Relaxed crystal structures

TiGe3 (I4/mmm), relaxed in r2SCAN:
{"group": "I4/mmm", "cell": {"a": 3.804, "c": 9.352}, "sites": [["Ti", "2a", 0, 0, 0], ["Ge", "2b", 0, 0, 0.5], ["Ge", "4d", 0, 0.5, 0.25]]}

TiGe3 (I4/mmm), relaxed in r2SCAN:
{"group": "I4/mmm", "cell": {"a": 3.903, "c": 19.28}, "sites": [["Ti", "4e", 0, 0, 0.092], ["Ge", "4c", 0, 0.5, 0], ["Ge", "8g", 0, 0.5, 0.1856]]}

NbGe3 (Cmce), no spin, relaxed in r2SCAN:
{"group": "Cmce", "cell": {"a": 18.916, "b": 5.588, "c": 5.625}, "sites": [["Nb", "8d", 0.0882, 0, 0], ["Ge", "8f", 0, 0.1562, 0.3413], ["Ge", "16g", 0.1846, 0.2633, 0.2399]]}

TiGe3 (Pmma), relaxed in r2SCAN:
{"group": "Pmma", "cell": {"a": 3.73, "b": 3.736, "c": 101.331}, "sites": [["Ti", "2f", 0.25, 0.5, 0.9853], ["Ti", "2e", 0.25, 0, 0.0552], ["Ti", "2e", 0.25, 0, 0.9154], ["Ti", "2f", 0.25, 0.5, 0.1251], ["Ti", "2f", 0.25, 0.5, 0.8454], ["Ti", "2e", 0.25, 0, 0.195], ["Ti", "2e", 0.25, 0, 0.7755], ["Ti", "2f", 0.25, 0.5, 0.2649], ["Ti", "2f", 0.25, 0.5, 0.7058], ["Ti", "2e", 0.25, 0, 0.3344], ["Ge", "2e", 0.25, 0, 0.0087], ["Ge", "2f", 0.25, 0.5, 0.035], ["Ge", "2e", 0.25, 0, 0.9651], ["Ge", "2f", 0.25, 0.5, 0.9387], ["Ge", "2f", 0.25, 0.5, 0.0786], ["Ge", "2e", 0.25, 0, 0.1049], ["Ge", "2f", 0.25, 0.5, 0.8951], ["Ge", "2e", 0.25, 0, 0.8688], ["Ge", "2e", 0.25, 0, 0.1485], ["Ge", "2f", 0.25, 0.5, 0.1748], ["Ge", "2e", 0.25, 0, 0.8252], ["Ge", "2f", 0.25, 0.5, 0.7989], ["Ge", "2f", 0.25, 0.5, 0.2185], ["Ge", "2e", 0.25, 0, 0.2448], ["Ge", "2f", 0.25, 0.5, 0.7553], ["Ge", "2e", 0.25, 0, 0.7288], ["Ge", "2e", 0.25, 0, 0.2886], ["Ge", "2f", 0.25, 0.5, 0.315], ["Ge", "2e", 0.25, 0, 0.6853], ["Ge", "2f", 0.25, 0.5, 0.6567], ["Ge", "2f", 0.25, 0.5, 0.3595], ["Ge", "2e", 0.25, 0, 0.3747], ["Ge", "2e", 0.25, 0, 0.6105], ["Ge", "2f", 0.25, 0.5, 0.5956], ["Ge", "2f", 0.25, 0.5, 0.4191], ["Ge", "2e", 0.25, 0, 0.4338], ["Ge", "2e", 0.25, 0, 0.5515], ["Ge", "2f", 0.25, 0.5, 0.5368], ["Ge", "2f", 0.25, 0.5, 0.478], ["Ge", "2e", 0.25, 0, 0.4926]]}

TiGe3 (Cmcm), relaxed in r2SCAN:
{"group": "Cmcm", "cell": {"a": 3.737, "b": 200.719, "c": 3.742}, "sites": [["Ti", "4c", 0, 0.4162, 0.25], ["Ti", "4c", 0, 0.5988, 0.25], ["Ti", "4c", 0, 0.8808, 0.25], ["Ti", "4c", 0, 0.1341, 0.25], ["Ti", "4c", 0, 0.3455, 0.25], ["Ti", "4c", 0, 0.6693, 0.25], ["Ti", "4c", 0, 0.8103, 0.25], ["Ti", "4c", 0, 0.2045, 0.25], ["Ti", "4c", 0, 0.275, 0.25], ["Ti", "4c", 0, 0.7398, 0.25], ["Ge", "4c", 0, 0.0037, 0.25], ["Ge", "4c", 0, 0.5111, 0.25], ["Ge", "4c", 0, 0.4814, 0.25], ["Ge", "4c", 0, 0.974, 0.25], ["Ge", "4c", 0, 0.0334, 0.25], ["Ge", "4c", 0, 0.5408, 0.25], ["Ge", "4c", 0, 0.4517, 0.25], ["Ge", "4c", 0, 0.9442, 0.25], ["Ge", "4c", 0, 0.0639, 0.25], ["Ge", "4c", 0, 0.5729, 0.25], ["Ge", "4c", 0, 0.9257, 0.25], ["Ge", "4c", 0, 0.0869, 0.25], ["Ge", "4c", 0, 0.9043, 0.25], ["Ge", "4c", 0, 0.109, 0.25], ["Ge", "4c", 0, 0.391, 0.25], ["Ge", "4c", 0, 0.6223, 0.25], ["Ge", "4c", 0, 0.369, 0.25], ["Ge", "4c", 0, 0.6443, 0.25], ["Ge", "4c", 0, 0.8557, 0.25], ["Ge", "4c", 0, 0.1575, 0.25], ["Ge", "4c", 0, 0.8337, 0.25], ["Ge", "4c", 0, 0.1795, 0.25], ["Ge", "4c", 0, 0.3205, 0.25], ["Ge", "4c", 0, 0.6928, 0.25], ["Ge", "4c", 0, 0.2985, 0.25], ["Ge", "4c", 0, 0.7147, 0.25], ["Ge", "4c", 0, 0.7852, 0.25], ["Ge", "4c", 0, 0.228, 0.25], ["Ge", "4c", 0, 0.7633, 0.25], ["Ge", "4c", 0, 0.25, 0.25]]}

TiGe3 (P21/m), relaxed in r2SCAN:
{"group": "P2_1/m", "cell": {"a": 6.803, "b": 3.864, "c": 58.394, "beta": 87.32}, "sites": [["Ti", "2e", 0.1795, 0.25, 0.0121], ["Ti", "2e", 0.6718, 0.25, 0.0311], ["Ti", "2e", 0.2935, 0.75, 0.0552], ["Ti", "2e", 0.785, 0.75, 0.074], ["Ti", "2e", 0.1452, 0.25, 0.0986], ["Ti", "2e", 0.6355, 0.25, 0.1175], ["Ti", "2e", 0.2565, 0.75, 0.1411], ["Ti", "2e", 0.7406, 0.75, 0.1592], ["Ti", "2e", 0.1085, 0.25, 0.1857], ["Ti", "2e", 0.6245, 0.25, 0.2042], ["Ge", "2e", 0.4475, 0.75, 0.0141], ["Ge", "2e", 0.9416, 0.75, 0.029], ["Ge", "2e", 0.0242, 0.25, 0.0573], ["Ge", "2e", 0.5175, 0.25, 0.0722], ["Ge", "2e", 0.4125, 0.75, 0.1002], ["Ge", "2e", 0.9059, 0.75, 0.115], ["Ge", "2e", -0.0136, 0.25, 0.1441], ["Ge", "2e", 0.4732, 0.25, 0.1592], ["Ge", "2e", 0.3776, 0.75, 0.1912], ["Ge", "2e", 0.8806, 0.75, 0.1988], ["Ge", "2e", 1.0286, 0.25, 0.232], ["Ge", "2e", 0.5069, 0.75, 0.2372], ["Ge", "2e", 0.6908, 0.25, 0.2519], ["Ge", "2e", 0.1645, 0.75, 0.252], ["Ge", "2e", 0.6594, 0.25, 0.294], ["Ge", "2e", 0.1553, 0.75, 0.2937], ["Ge", "2e", 0.3196, 0.25, 0.3082], ["Ge", "2e", 0.8205, 0.75, 0.309], ["Ge", "2e", 0.3052, 0.25, 0.3504], ["Ge", "2e", 0.8029, 0.75, 0.3509], ["Ge", "2e", 0.9677, 0.25, 0.3654], ["Ge", "2e", 0.4655, 0.75, 0.3655], ["Ge", "2e", 0.9506, 0.25, 0.4074], ["Ge", "2e", 0.4494, 0.75, 0.4075], ["Ge", "2e", 0.6129, 0.25, 0.4221], ["Ge", "2e", 0.1122, 0.75, 0.4223], ["Ge", "2e", 0.596, 0.25, 0.4642], ["Ge", "2e", 0.0956, 0.75, 0.4643], ["Ge", "2e", 0.2587, 0.25, 0.479], ["Ge", "2e", 0.7581, 0.75, 0.479]]}

TiGe3 (P21/m), relaxed in r2SCAN:
{"group": "P2_1/m", "cell": {"a": 6.77, "b": 3.863, "c": 59.285, "beta": 89.66}, "sites": [["Ti", "2e", 0.1829, 0.25, 0.0118], ["Ti", "2e", 0.6822, 0.25, 0.0306], ["Ti", "2e", 0.3133, 0.75, 0.0543], ["Ti", "2e", 0.8129, 0.75, 0.0731], ["Ti", "2e", 0.1789, 0.25, 0.0972], ["Ti", "2e", 0.6792, 0.25, 0.1153], ["Ti", "2e", 0.3056, 0.75, 0.1387], ["Ti", "2e", 0.8071, 0.75, 0.158], ["Ti", "2e", 0.1726, 0.25, 0.1855], ["Ti", "2e", 0.6807, 0.25, 0.1985], ["Ge", "2e", 0.4522, 0.75, 0.0138], ["Ge", "2e", 0.9515, 0.75, 0.0287], ["Ge", "2e", 0.0447, 0.25, 0.0565], ["Ge", "2e", 0.5436, 0.25, 0.071], ["Ge", "2e", 0.4483, 0.75, 0.0985], ["Ge", "2e", 0.9476, 0.75, 0.1139], ["Ge", "2e", 0.0429, 0.25, 0.143], ["Ge", "2e", 0.5356, 0.25, 0.1555], ["Ge", "2e", 0.4417, 0.75, 0.1832], ["Ge", "2e", -0.0527, 0.75, 0.2007], ["Ge", "2e", 0.3511, 0.25, 0.2275], ["Ge", "2e", 0.6189, 0.75, 0.2303], ["Ge", "2e", 0.2675, 0.25, 0.2688], ["Ge", "2e", 0.7464, 0.75, 0.2688], ["Ge", "2e", 0.9253, 0.25, 0.2814], ["Ge", "2e", 0.4222, 0.75, 0.2856], ["Ge", "2e", 0.9225, 0.25, 0.3234], ["Ge", "2e", 0.4188, 0.75, 0.3263], ["Ge", "2e", 0.5929, 0.25, 0.3396], ["Ge", "2e", 0.0832, 0.75, 0.3394], ["Ge", "2e", 0.5889, 0.25, 0.3809], ["Ge", "2e", 0.0831, 0.75, 0.3807], ["Ge", "2e", 0.2537, 0.25, 0.395], ["Ge", "2e", 0.753, 0.75, 0.3959], ["Ge", "2e", 0.2515, 0.25, 0.4364], ["Ge", "2e", 0.7509, 0.75, 0.437], ["Ge", "2e", 0.9195, 0.25, 0.4514], ["Ge", "2e", 0.4175, 0.75, 0.4514], ["Ge", "2e", 0.9169, 0.25, 0.4926], ["Ge", "2e", 0.4158, 0.75, 0.4927]]}

TiGe3 (P-1), relaxed in r2SCAN:
{"group": "P-1", "cell": {"a": 6.089, "b": 5.072, "c": 45.664, "alpha": 89.59, "beta": 93.48, "gamma": 89.81}, "sites": [["Ti", "2i", 0.5124, 0.3714, 0.0338], ["Ti", "2i", 0.0118, 0.1241, 0.0338], ["Ti", "2i", 0.0361, 0.8672, 0.1012], ["Ti", "2i", 0.5349, 0.6197, 0.1011], ["Ti", "2i", 0.5614, 0.3624, 0.169], ["Ti", "2i", 0.0589, 0.1142, 0.1688], ["Ti", "2i", 0.0849, 0.8571, 0.2359], ["Ti", "2i", 0.5813, 0.6103, 0.2361], ["Ti", "2i", 0.6199, 0.3412, 0.3035], ["Ti", "2i", 0.0946, 0.1149, 0.3048], ["Ge", "2i", 0.335, 0.8736, 0.0109], ["Ge", "2i", 0.8347, 0.6247, 0.0109], ["Ge", "2i", 0.6892, 0.8711, 0.0566], ["Ge", "2i", 0.1888, 0.6217, 0.0565], ["Ge", "2i", 0.8591, 0.3694, 0.0785], ["Ge", "2i", 0.3589, 0.1202, 0.0784], ["Ge", "2i", 0.2132, 0.3662, 0.1242], ["Ge", "2i", 0.7127, 0.1174, 0.1241], ["Ge", "2i", 0.3826, 0.8646, 0.1459], ["Ge", "2i", 0.882, 0.6164, 0.1458], ["Ge", "2i", 0.7363, 0.8617, 0.1916], ["Ge", "2i", 0.2366, 0.6116, 0.1914], ["Ge", "2i", 0.9074, 0.3629, 0.2137], ["Ge", "2i", 0.4051, 0.1105, 0.2133], ["Ge", "2i", 0.2596, 0.3557, 0.259], ["Ge", "2i", 0.7664, 0.1059, 0.2591], ["Ge", "2i", 0.4304, 0.8626, 0.2824], ["Ge", "2i", 0.9421, 0.6156, 0.283], ["Ge", "2i", 0.7421, 0.8328, 0.3244], ["Ge", "2i", 0.2828, 0.5804, 0.3243], ["Ge", "2i", 0.8915, 0.3406, 0.3534], ["Ge", "2i", 0.2368, -0.0482, 0.3594], ["Ge", "2i", 0.0716, 0.631, 0.3914], ["Ge", "2i", 0.5836, 0.1362, 0.384], ["Ge", "2i", 0.3566, 0.3794, 0.4194], ["Ge", "2i", 0.8216, 0.8796, 0.4205], ["Ge", "2i", 0.5987, 0.6293, 0.4536], ["Ge", "2i", 0.1069, 0.1268, 0.4504], ["Ge", "2i", 0.8742, 0.3757, 0.4833], ["Ge", "2i", 0.3605, 0.8774, 0.4847]]}

TiGe2 (Fddd), no spin, relaxed in r2SCAN:
{"group": "Fddd", "origin": 1, "cell": {"a": 8.618, "b": 5.031, "c": 8.755}, "sites": [["Ti", "8a", 0, 0, 0], ["Ge", "16e", 0.3322, 0, 0]]}

TiGe3 (P21/m), relaxed in r2SCAN:
{"group": "P2_1/m", "cell": {"a": 6.802, "b": 3.852, "c": 52.781, "beta": 93.79}, "sites": [["Ti", "2e", 0.1897, 0.25, 0.0133], ["Ti", "2e", 0.7014, 0.25, 0.0344], ["Ti", "2e", 0.3478, 0.75, 0.0611], ["Ti", "2e", 0.8608, 0.75, 0.0828], ["Ti", "2e", 0.2398, 0.25, 0.109], ["Ti", "2e", 0.7516, 0.25, 0.1294], ["Ti", "2e", 0.3978, 0.75, 0.1564], ["Ti", "2e", 0.9208, 0.75, 0.1804], ["Ti", "2e", 0.3028, 0.25, 0.2047], ["Ge", "2e", 0.4605, 0.75, 0.0156], ["Ge", "2e", 0.9692, 0.75, 0.0324], ["Ge", "2e", 0.0802, 0.25, 0.0635], ["Ge", "2e", 0.5889, 0.25, 0.0799], ["Ge", "2e", 0.5101, 0.75, 0.111], ["Ge", "2e", 0.0204, 0.75, 0.1288], ["Ge", "2e", 0.132, 0.25, 0.1602], ["Ge", "2e", 0.6429, 0.25, 0.1743], ["Ge", "2e", 0.5887, 0.75, 0.2055], ["Ge", "2e", 0.08, 0.75, 0.23], ["Ge", "2e", 0.5944, 0.25, 0.2431], ["Ge", "2e", 0.2531, 0.25, 0.2554], ["Ge", "2e", 0.7958, 0.75, 0.2576], ["Ge", "2e", 0.3011, 0.25, 0.3021], ["Ge", "2e", 0.8167, 0.75, 0.3039], ["Ge", "2e", 0.9873, 0.25, 0.321], ["Ge", "2e", 0.4854, 0.75, 0.3178], ["Ge", "2e", 0.0112, 0.25, 0.3671], ["Ge", "2e", 0.5068, 0.75, 0.3649], ["Ge", "2e", 0.6836, 0.25, 0.3819], ["Ge", "2e", 0.189, 0.75, 0.3829], ["Ge", "2e", 0.7086, 0.25, 0.4286], ["Ge", "2e", 0.2118, 0.75, 0.4292], ["Ge", "2e", 0.388, 0.25, 0.4456], ["Ge", "2e", 0.8869, 0.75, 0.445], ["Ge", "2e", 0.4113, 0.25, 0.4919], ["Ge", "2e", 0.9114, 0.75, 0.4917]]}

TiGe3 (C2/c), relaxed in r2SCAN:
{"group": "C2/c", "cell": {"a": 88.35, "b": 3.801, "c": 7.119, "beta": 92.09}, "sites": [["Ti", "8f", 0.1278, 0.0071, 0.3193], ["Ti", "8f", 0.1588, 0.0012, 0.0846], ["Ti", "8f", 0.2056, 0.4998, 0.3551], ["Ti", "8f", 0.2374, 0.5, 0.1194], ["Ge", "8f", 0.0139, 0.2517, 0.2564], ["Ge", "8f", 0.0235, 0.2481, 0.9357], ["Ge", "8f", 0.0513, 0.2471, 0.9496], ["Ge", "8f", 0.061, 0.2529, 0.6291], ["Ge", "8f", 0.0888, 0.2569, 0.6327], ["Ge", "8f", 0.0995, 0.2465, 0.3144], ["Ge", "8f", 0.1282, 0.4987, 0.0697], ["Ge", "8f", 0.1507, 0.4973, 0.8304], ["Ge", "8f", 0.1819, -0.0001, 0.3446], ["Ge", "8f", 0.1822, 0.4999, 0.5945], ["Ge", "8f", 0.2129, 0, 0.1084], ["Ge", "8f", 0.2335, 0, 0.3676]]}

Ti2Ge3 (Pmmn), no spin, relaxed in r2SCAN:
{"group": "Pmmn", "origin": 2, "cell": {"a": 3.654, "b": 3.654, "c": 12.035}, "sites": [["Ti", "2a", 0.25, 0.25, 0.0906], ["Ti", "2b", 0.25, 0.75, 0.3281], ["Ge", "2a", 0.25, 0.25, 0.8761], ["Ge", "2b", 0.25, 0.75, 0.7277], ["Ge", "2a", 0.25, 0.25, 0.4992]]}
